Relaxed structures from a DFT study of perovskite SrTiO3 with 1 Ba for Sr in 4 formula units; (111) film at 0% biaxial strain

They can include metastable forms, forms that only their symmetry keeps from distorting, and reference structures, such as a clean host or a free molecule. Many lattices were held, and may come from another functional. Learned potentials proposed many of the starting structures, and made any amorphous part.

A crystal, started in the perovskite structure (BaSr3Ti4O12), relaxed in PBEsol while clamped as a (111) film:
{"group": "Pm", "cell": {"a": 5.548, "b": 5.541, "c": 7.824, "beta": 90.06}, "sites": [["Ba", "1a", 0.0002, 0, 0.4967], ["O", "1a", 0.4907, 0, 0.5011], ["O", "1a", 0.4921, 0, 0.0003], ["O", "1b", 0.9858, 0.5, 0.0003], ["O", "1b", 0.9922, 0.5, 0.5011], ["O", "2c", 0.2416, 0.2516, 0.7562], ["O", "2c", 0.2419, 0.252, 0.245], ["O", "2c", 0.738, 0.2519, 0.2481], ["O", "2c", 0.7385, 0.2514, 0.753], ["Sr", "1a", 0.0049, 0, 0.9954], ["Sr", "1b", 0.5052, 0.5, 0.9954], ["Sr", "1b", 0.5058, 0.5, 0.4946], ["Ti", "1a", 0.5071, 0, 0.2416], ["Ti", "1a", 0.5075, 0, 0.7462], ["Ti", "1b", 0.0077, 0.5, 0.2416], ["Ti", "1b", 0.0082, 0.5, 0.7465]]}

A crystal, started in the perovskite structure (BaSr3Ti4O12), relaxed in r2SCAN+rVV10 while clamped as a (111) film:
{"group": "Pm", "cell": {"a": 5.556, "b": 5.55, "c": 7.838, "beta": 90.06}, "sites": [["Ba", "1a", 0.9995, 0, 0.497], ["O", "1a", 0.4914, 0, 0.0002], ["O", "1a", 0.4926, 0, 0.5009], ["O", "1b", 0.9887, 0.5, 0.0002], ["O", "1b", 0.9919, 0.5, 0.5009], ["O", "2c", 0.2425, 0.2523, 0.7553], ["O", "2c", 0.2429, 0.2526, 0.245], ["O", "2c", 0.7387, 0.2516, 0.2465], ["O", "2c", 0.7391, 0.2511, 0.7538], ["Sr", "1a", 0.0031, 0, 0.9959], ["Sr", "1b", 0.5033, 0.5, 0.996], ["Sr", "1b", 0.5038, 0.5, 0.4954], ["Ti", "1a", 0.5062, 0, 0.2418], ["Ti", "1a", 0.5067, 0, 0.7469], ["Ti", "1b", 0.0067, 0.5, 0.2418], ["Ti", "1b", 0.0072, 0.5, 0.747]]}

A crystal, started in the perovskite structure (BaSr3Ti4O12), relaxed in LDA while clamped as a (111) film:
{"group": "Pm", "cell": {"a": 5.49, "b": 5.486, "c": 7.754, "beta": 90.02}, "sites": [["Ba", "1a", 0.9984, 0, 0.4975], ["O", "1a", 0.4896, 0, 0.4996], ["O", "1a", 0.5004, 0, 0.9992], ["O", "1b", 0.9845, 0.5, 0.9992], ["O", "1b", 0.9998, 0.5, 0.4996], ["O", "2c", 0.244, 0.251, 0.7573], ["O", "2c", 0.2443, 0.2512, 0.2418], ["O", "2c", 0.7403, 0.2527, 0.249], ["O", "2c", 0.7406, 0.2525, 0.7501], ["Sr", "1a", 0.0011, 0, 0.9967], ["Sr", "1b", 0.5018, 0.5, 0.9968], ["Sr", "1b", 0.5021, 0.5, 0.4963], ["Ti", "1a", 0.5026, 0, 0.2438], ["Ti", "1a", 0.5028, 0, 0.7483], ["Ti", "1b", 0.0028, 0.5, 0.2436], ["Ti", "1b", 0.0032, 0.5, 0.7485]]}
